Relaxed crystal structures

SbAsS3 (P21/c), relaxed in r2SCAN+rVV10:
{"group": "P2_1/n", "cell": {"a": 11.962, "b": 9.814, "c": 4.275, "beta": 92.09}, "sites": [["As", "4e", 0.2744, 0.1986, 0.8484], ["Sb", "4e", 0.5011, 0.3248, 0.3797], ["S", "4e", 0.4004, 0.1175, 0.5124], ["S", "4e", 0.354, 0.4021, -0.0136], ["S", "4e", 0.134, 0.299, 0.5443]]}

PtSb4Si4Te11 (P1), relaxed in r2SCAN+rVV10:
{"group": "P1", "cell": {"a": 14.133, "b": 7.038, "c": 8.201, "alpha": 115.04, "beta": 90.39, "gamma": 119.7}, "sites": [["Pt", "1a", 0.1651, 0.6682, 0.0028], ["Sb", "1a", 0.3333, 0.3275, -0.0051], ["Sb", "1a", 0.6642, 0.648, -0.0121], ["Sb", "1a", 0.8394, 0.3392, 0.0197], ["Sb", "1a", 0.0603, 0.5562, 0.2603], ["Si", "1a", 0.0315, 0.1247, 0.1706], ["Si", "1a", 0.9781, 0.9047, 0.851], ["Si", "1a", 0.5205, 0.0932, 0.154], ["Si", "1a", 0.4657, 0.8827, 0.8308], ["Te", "1a", 0.209, 0.1309, 0.249], ["Te", "1a", 0.3528, 0.8201, 0.248], ["Te", "1a", 0.2699, 0.7909, 0.74], ["Te", "1a", 0.9768, 0.509, 0.7562], ["Te", "1a", 0.1246, 0.2095, 0.7561], ["Te", "1a", 0.7071, 0.1659, 0.2778], ["Te", "1a", 0.5455, 0.513, 0.275], ["Te", "1a", 0.8802, 0.86, 0.2806], ["Te", "1a", 0.7896, 0.816, 0.7264], ["Te", "1a", 0.4527, 0.4742, 0.7181], ["Te", "1a", 0.6025, 0.1268, 0.6974]]}

SbAsSe3 (P31), relaxed in r2SCAN+rVV10:
{"group": "P3_1", "cell": {"a": 6.635, "c": 11.179}, "sites": [["As", "3a", 0.4342, 0.217, 0.109], ["Sb", "3a", 0.1097, 0.5653, 0.1281], ["Se", "3a", 0.1171, 0.9067, -0.0053], ["Se", "3a", 0.7662, 0.2224, 0.0105], ["Se", "3a", 0.4441, 0.5461, 0.01]]}

Bi6Sb4Se15 (P-3), no spin, relaxed in r2SCAN+rVV10:
{"group": "P-3", "cell": {"a": 7.103, "c": 17.947}, "sites": [["Se", "1a", 0, 0, 0], ["Se", "2d", "1/3", "2/3", 0.0017], ["Bi", "6g", 0.3327, -0.0003, 0.1085], ["Se", "6g", 0.663, -0.0041, 0.1966], ["Sb", "2c", 0, 0, 0.343], ["Sb", "2d", "1/3", "2/3", 0.6596], ["Se", "6g", 0.7044, 0.664, 0.4155]]}

BiSbSe3 (P21/m), relaxed in r2SCAN+rVV10:
{"group": "P2_1/m", "cell": {"a": 7.085, "b": 12.273, "c": 13.723, "beta": 100.34}, "sites": [["Bi", "2e", 0.7382, 0.75, 0.0086], ["Bi", "4f", 0.7593, 0.0818, 0.0015], ["Bi", "2e", 0.6846, 0.25, 0.2775], ["Sb", "4f", 0.1893, 0.0754, 0.2868], ["Sb", "4f", 0.6673, 0.9082, 0.2906], ["Se", "2e", 0.4589, 0.75, 0.1319], ["Se", "4f", 0.4636, 0.0866, 0.13], ["Se", "4f", 0.9619, 0.9171, 0.1281], ["Se", "2e", 0.9575, 0.25, 0.1257], ["Se", "2e", 0.8502, 0.75, 0.3957], ["Se", "4f", 0.896, 0.0764, 0.3921], ["Se", "4f", 0.3811, 0.9206, 0.3881], ["Se", "2e", 0.3812, 0.25, 0.3895]]}

Bi3Sb5Te3Se9 (P21/m), relaxed in r2SCAN+rVV10:
{"group": "P2_1/m", "cell": {"a": 7.204, "b": 12.439, "c": 13.77, "beta": 100.15}, "sites": [["Bi", "2e", 0.7419, 0.75, 0.0054], ["Bi", "4f", 0.7604, 0.0814, 0.0017], ["Sb", "2e", 0.6826, 0.25, 0.2716], ["Sb", "4f", 0.1902, 0.0728, 0.2793], ["Sb", "4f", 0.6533, 0.9057, 0.2811], ["Se", "2e", 0.4557, 0.75, 0.128], ["Se", "4f", 0.4609, 0.0849, 0.1262], ["Se", "4f", 0.9589, 0.9169, 0.1259], ["Se", "2e", 0.962, 0.25, 0.1238], ["Se", "2e", 0.836, 0.75, 0.3858], ["Te", "4f", 0.8875, 0.0808, 0.3985], ["Se", "4f", 0.3724, 0.9168, 0.3794], ["Te", "2e", 0.3961, 0.25, 0.3977]]}

Bi3Sb5Te2Se7S3 (P21/m), relaxed in r2SCAN+rVV10:
{"group": "P2_1/m", "cell": {"a": 7.139, "b": 12.301, "c": 13.709, "beta": 99.72}, "sites": [["Bi", "2e", 0.7417, 0.75, 0.0069], ["Bi", "4f", 0.7615, 0.0813, 0.0017], ["Sb", "2e", 0.6784, 0.25, 0.2749], ["Sb", "4f", 0.1952, 0.0756, 0.2815], ["Sb", "4f", 0.6473, 0.9045, 0.2878], ["Se", "2e", 0.4517, 0.75, 0.1299], ["Se", "4f", 0.4595, 0.0845, 0.1271], ["Se", "4f", 0.9604, 0.9169, 0.1289], ["Se", "2e", 0.9621, 0.25, 0.1252], ["S", "2e", 0.7918, 0.75, 0.3905], ["Te", "4f", 0.8871, 0.0822, 0.4037], ["S", "4f", 0.3752, 0.9297, 0.378], ["Se", "2e", 0.3918, 0.25, 0.3831]]}

Bi2Sb2TeSe5 (P21/m), relaxed in r2SCAN+rVV10:
{"group": "P2_1/m", "cell": {"a": 7.201, "b": 12.392, "c": 13.891, "beta": 99.23}, "sites": [["Bi", "2e", 0.7383, 0.75, 0.0096], ["Bi", "4f", 0.7616, 0.0818, 0.0016], ["Bi", "2e", 0.6693, 0.25, 0.2661], ["Sb", "4f", 0.1868, 0.0766, 0.2796], ["Sb", "4f", 0.6531, 0.9069, 0.2837], ["Se", "2e", 0.4523, 0.75, 0.1275], ["Se", "4f", 0.4577, 0.0851, 0.124], ["Se", "4f", 0.9567, 0.9172, 0.1254], ["Se", "2e", 0.9541, 0.25, 0.1234], ["Se", "2e", 0.8218, 0.75, 0.3893], ["Te", "4f", 0.8835, 0.0786, 0.3982], ["Se", "4f", 0.3715, 0.9248, 0.3816], ["Se", "2e", 0.3692, 0.25, 0.3788]]}

Bi2Sb2TeSe5 (P-1), relaxed in r2SCAN+rVV10:
{"group": "P-1", "cell": {"a": 7.196, "b": 12.4, "c": 13.832, "alpha": 81.33, "beta": 85.74, "gamma": 90.09}, "sites": [["Bi", "2i", 0.7335, 0.7479, 0.0081], ["Bi", "2i", 0.7602, 0.0818, 0.0012], ["Bi", "2i", 0.7603, 0.4183, 0.0016], ["Bi", "2i", 0.5493, 0.2048, 0.2724], ["Sb", "2i", 0.0577, 0.0289, 0.2773], ["Sb", "2i", 0.058, 0.3776, 0.2781], ["Sb", "2i", 0.5248, 0.8583, 0.2832], ["Sb", "2i", 0.5257, 0.5445, 0.2869], ["Se", "2i", 0.3947, 0.7281, 0.1269], ["Se", "2i", 0.4014, 0.0648, 0.1258], ["Se", "2i", 0.4031, 0.3932, 0.1252], ["Se", "2i", 0.9, 0.8959, 0.1256], ["Se", "2i", 0.9, 0.5625, 0.1259], ["Se", "2i", 0.8952, 0.2292, 0.1248], ["Se", "2i", 0.6488, 0.6854, 0.3906], ["Te", "2i", 0.7039, 0.0069, 0.4003], ["Te", "2i", 0.7094, 0.3572, 0.4021], ["Se", "2i", 0.1929, 0.8576, 0.3784], ["Se", "2i", 0.1978, 0.5088, 0.3842], ["Se", "2i", 0.1899, 0.1871, 0.3796]]}

Bi2Sb2TeSe5 (Pm), relaxed in r2SCAN+rVV10:
{"group": "Pm", "cell": {"a": 7.153, "b": 4.132, "c": 10.14, "beta": 103.41}, "sites": [["Se", "1a", 0, 0, 0], ["Se", "1b", 0.4948, 0.5, 0.0044], ["Sb", "1a", 0.3855, 0, 0.1865], ["Sb", "1b", 0.9002, 0.5, 0.1936], ["Te", "1a", 0.7861, 0, 0.3675], ["Se", "1b", 0.2742, 0.5, 0.3415], ["Bi", "1a", 0.5989, 0, 0.8089], ["Bi", "1b", 0.1011, 0.5, 0.8068], ["Se", "1a", 0.2179, 0, 0.6472], ["Se", "1b", 0.7106, 0.5, 0.6496]]}

Bi2Sb2TeSe5 (P21/m), relaxed in r2SCAN+rVV10:
{"group": "P2_1/m", "cell": {"a": 12.177, "b": 4.105, "c": 11.66, "beta": 89.39}, "sites": [["Bi", "2e", 0.009, 0.25, 0.1647], ["Bi", "2e", 0.5149, 0.25, 0.3324], ["Sb", "2e", 0.3543, 0.25, 0.9576], ["Sb", "2e", 0.853, 0.25, 0.5389], ["Se", "2e", 0.047, 0.25, 0.6309], ["Se", "2e", 0.5514, 0.25, 0.871], ["Te", "2e", 0.2233, 0.25, 0.2986], ["Se", "2e", 0.7075, 0.25, 0.1898], ["Se", "2e", 0.3747, 0.25, 0.5565], ["Se", "2e", 0.8765, 0.25, 0.9475]]}
